Relaxed point defects in Cu2HfI6 (C2)

Each is one defect in a periodic cell, named by the atoms that it adds and removes. Nearby atoms may have rearranged, and its site needn't be the most stable one. Unless it was free, the lattice is the bulk crystal's, which may come from another functional.

One interstitial H atom (Cu12HHf6I36, charge +1), relaxed in r2SCAN+rVV10:
55
Lattice="0 -12.444 0 8.4165 -6.222 6.7709 -4.5635 0 13.2292" pbc="T T T"
I 1.177 -6.164 1.545
I 1.068 -2.107 1.582
I 1.166 -10.415 1.671
Cu -0.077 -8.231 2.469
Cu 1.323 -2.045 4.19
Cu 4.926 -8.231 4.258
I 0.034 -12.407 5.027
I 3.668 -10.433 5.035
I 0.098 -4.224 4.964
I 0.227 -8.307 5.076
I 3.603 -6.171 5.111
I 3.733 -14.537 5.168
Hf 1.285 -6.071 6.677
Hf 4.712 -12.307 6.798
I -1.056 -6.186 8.223
I -1.26 -2.11 8.194
I 5.932 -14.53 8.254
I 2.45 -12.385 8.335
I -1.113 -10.436 8.288
I 6.034 -10.445 8.342
I 2.359 -8.317 8.285
I 6.095 -6.177 8.315
I 2.446 -4.189 8.366
Cu 1.133 -14.497 9.143
Cu -2.368 -8.259 9.059
Cu 4.793 -8.242 9.176
Cu -0.954 -2.032 10.787
Cu 6.261 -14.505 10.872
Cu 2.645 -8.254 10.898
I -2.183 -4.213 11.562
I 4.954 -16.634 11.653
I -2.191 -12.402 11.722
I 4.97 -12.378 11.689
I 1.383 -10.446 11.675
I -2.072 -8.293 11.673
I 1.317 -6.18 11.719
I 1.462 -14.505 11.772
I 5.071 -8.314 11.774
Hf 2.72 -12.312 13.22
Hf -1.003 -6.063 13.267
Hf 6.128 -18.506 13.362
I 3.644 -14.56 14.866
I 0.032 -8.321 14.874
I 3.801 -6.172 14.924
I 0.318 -12.418 15.047
I 3.733 -10.431 14.986
I 0.163 -4.205 14.972
Cu -1.115 -14.502 15.793
Cu 2.455 -8.215 15.766
H 1.386 -12.408 16.595
Cu 3.966 -14.492 17.479
I 2.513 -12.424 18.198
I 2.696 -16.651 18.27
I 2.791 -8.292 18.372
Hf 3.853 -18.509 19.996

One interstitial H atom (Cu12HHf6I36, charge -1), loosely relaxed in r2SCAN+rVV10:
55
Lattice="0 -12.444 0 8.4165 -6.222 6.7709 -4.5635 0 13.2292" pbc="T T T"
I 1.139 -10.433 1.74
I 1.217 -6.237 1.657
I 0.943 -2.032 1.742
Cu -0.157 -8.265 2.471
Cu 4.955 -8.262 4.259
Cu 1.259 -2.027 4.404
I 3.763 -14.459 5.003
I 3.681 -10.416 5.025
I 0.081 -4.236 5.021
I 0.014 -12.351 5.086
I 0.205 -8.317 5.101
I 3.582 -6.21 5.089
Hf -2.279 -12.341 6.692
Hf 4.846 -12.35 6.666
Hf 1.289 -6.115 6.686
Hf 8.382 -18.542 6.835
I 2.531 -12.351 8.244
I 5.853 -14.556 8.333
I -1.116 -10.416 8.316
I 2.371 -8.338 8.26
I -1.012 -6.208 8.286
I 5.992 -6.154 8.327
I 2.468 -4.213 8.329
I -1.216 -2.027 8.336
I 6.024 -10.456 8.384
Cu 1.267 -14.446 8.99
Cu -2.386 -8.256 9.109
Cu 4.799 -8.27 9.193
Cu 6.206 -14.495 10.947
Cu 2.69 -8.265 10.882
I 1.591 -14.446 11.631
I -2.362 -12.364 11.649
I 1.433 -10.445 11.602
I -2.17 -4.383 11.6
I 4.958 -16.672 11.731
I -2.09 -8.412 11.724
I 1.337 -6.225 11.706
I 4.997 -12.378 11.794
I 5.097 -8.3 11.799
Cu -0.995 -2.073 11.793
Hf 2.619 -12.31 13.308
Hf -0.991 -6.209 13.31
H -0.967 -2.233 13.327
I 3.646 -14.575 14.917
Cu -1.02 -14.501 14.879
I 0.382 -12.348 14.943
I 0.104 -8.438 14.879
I 3.83 -10.406 14.986
I 3.772 -6.183 14.96
I 0.173 -4.39 15.018
Cu 2.519 -8.288 15.834
Cu 3.919 -14.548 17.545
I 2.596 -16.657 18.359
I 2.655 -12.44 18.399
I 2.784 -8.337 18.442

One interstitial H atom (Cu12HHf6I36, atomic moments summing to 0.8 μB), relaxed in r2SCAN+rVV10:
55
Lattice="0 -12.444 0 8.4165 -6.222 6.7709 -4.5635 0 13.2292" pbc="T T T"
I 1.145 -10.434 1.723
I 1.24 -6.221 1.654
I 0.982 -2.065 1.73
Cu -0.134 -8.254 2.48
Cu 4.945 -8.256 4.274
Cu 1.271 -2.044 4.396
I 3.776 -14.464 4.98
I 3.679 -10.417 5.021
I 0.071 -4.241 5.015
I 0.022 -12.374 5.088
I 0.211 -8.323 5.102
I 3.594 -6.2 5.105
Hf -2.266 -12.346 6.69
Hf 4.842 -12.345 6.672
Hf 1.286 -6.109 6.687
Hf 8.357 -18.516 6.827
I 2.531 -12.369 8.243
I 5.882 -14.568 8.317
I -1.105 -10.419 8.322
I 2.361 -8.343 8.265
I -1.032 -6.189 8.273
I 2.48 -4.218 8.334
I 6.026 -10.46 8.387
I 6.037 -6.179 8.359
I -1.223 -2.039 8.354
Cu 1.265 -14.461 8.979
Cu -2.38 -8.254 9.079
Cu 4.784 -8.288 9.199
Cu 6.218 -14.529 10.94
Cu 2.681 -8.261 10.882
I 1.556 -14.483 11.637
I 1.424 -10.438 11.63
I -2.22 -4.355 11.598
I 4.953 -16.684 11.733
I -2.334 -12.358 11.651
I -2.091 -8.378 11.706
I 1.32 -6.216 11.714
I 4.951 -12.41 11.757
I 5.081 -8.322 11.813
Cu -1.015 -2.09 11.78
Hf 2.642 -12.295 13.31
Hf -0.993 -6.213 13.305
H -0.972 -2.173 13.344
I 3.636 -14.57 14.913
Cu -0.998 -14.528 14.922
I 0.342 -12.342 14.937
I 0.096 -8.402 14.888
I 3.79 -10.43 15.017
I 3.781 -6.188 14.963
I 0.219 -4.371 15.02
Cu 2.514 -8.266 15.837
Cu 3.92 -14.5 17.528
I 2.636 -16.657 18.331
I 2.644 -12.422 18.396
I 2.781 -8.325 18.442
